Relaxed structures: Hg0.6875Zn0.3125Se0.125Te0.875/Hg0.5625Mg0.4375Te on CdTe(001)

Each layer is strained to the substrate's lattice, and an alloy is one quasirandom cell.

A superlattice of the two layers (Hg31Mg11Se2Te46Zn6), relaxed in r2SCAN:
96
Lattice="9.232 0 0 0 9.232 0 0 0 37.665" pbc="T T T"
Hg 0.103 0.015 0.732
Hg 4.544 0.006 0.677
Hg 0.068 4.59 0.748
Hg 4.576 4.589 0.757
Te 6.92 0.001 2.21
Te 6.938 4.628 2.296
Te 2.345 0.076 2.441
Te 2.318 4.506 2.45
Hg 6.889 2.28 3.847
Zn 2.338 2.29 3.93
Hg 6.881 6.976 3.856
Hg 2.351 6.903 4.006
Te 0.079 2.191 5.363
Te 4.546 2.311 5.443
Te 9.181 7.01 5.493
Te 4.682 6.885 5.6
Zn 4.641 0.029 6.841
Zn 9.208 0.021 6.889
Hg 9.1 4.556 6.91
Zn 4.755 4.536 6.955
Te 2.431 4.632 8.242
Te 2.324 9.224 8.188
Te 6.906 0.118 8.272
Se 6.787 4.517 8.372
Zn 6.879 2.407 9.683
Hg 2.309 2.305 9.797
Hg 2.408 6.942 9.828
Hg 6.828 6.929 9.838
Te 4.736 2.297 11.244
Te 9.082 2.329 11.189
Te 0.003 6.89 11.327
Se 4.612 6.911 11.378
Hg 9.205 0.038 12.85
Hg 4.607 4.625 12.84
Hg 4.63 9.185 12.841
Hg 0.007 4.549 12.923
Te 2.305 0.112 14.469
Te 2.325 4.503 14.518
Te 6.901 4.651 14.485
Te 6.911 9.219 14.488
Zn 2.334 2.285 16.016
Hg 2.295 6.945 15.995
Hg 6.876 2.32 16.066
Hg 6.909 6.939 16.131
Te 0.112 2.303 17.505
Te 4.476 2.319 17.584
Te 0.02 6.941 17.666
Te 4.57 6.91 17.686
Hg 0.04 0.068 19.226
Hg 0.047 4.561 19.195
Mg 4.596 4.58 19.211
Hg 4.575 0.033 19.262
Te 6.931 0.016 20.832
Te 6.9 4.588 20.771
Te 2.349 4.666 20.835
Te 2.295 0.007 20.916
Mg 6.929 6.902 22.334
Mg 6.936 2.318 22.374
Hg 2.319 2.363 22.478
Mg 2.296 6.925 22.454
Te 4.643 6.872 23.935
Te 4.69 2.351 24.016
Te 9.179 2.356 24.015
Te 9.198 6.872 23.952
Mg 4.636 4.635 25.598
Mg 9.213 4.632 25.61
Hg 4.642 9.208 25.553
Hg 9.214 9.215 25.563
Te 2.312 4.613 27.115
Te 6.921 4.663 27.169
Te 2.316 9.229 27.161
Te 6.924 9.205 27.22
Hg 2.318 2.314 28.78
Hg 6.908 2.324 28.786
Hg 2.317 6.913 28.776
Mg 6.907 6.914 28.784
Te 9.198 6.933 30.347
Te 4.614 2.327 30.433
Te 9.229 2.311 30.396
Te 4.649 6.882 30.386
Mg 4.631 4.625 32.003
Hg 9.198 4.638 31.993
Hg 4.639 9.206 32.008
Hg 9.211 9.222 32.005
Te 6.881 4.636 33.643
Te 2.33 4.673 33.551
Te 2.307 9.187 33.602
Te 6.928 9.21 33.683
Hg 2.32 2.332 35.127
Mg 6.943 2.321 35.171
Mg 2.295 6.905 35.196
Mg 6.931 6.907 35.258
Te 0.005 2.31 36.744
Te 4.64 2.32 36.732
Te 0.031 6.914 36.779
Te 4.582 6.896 36.757
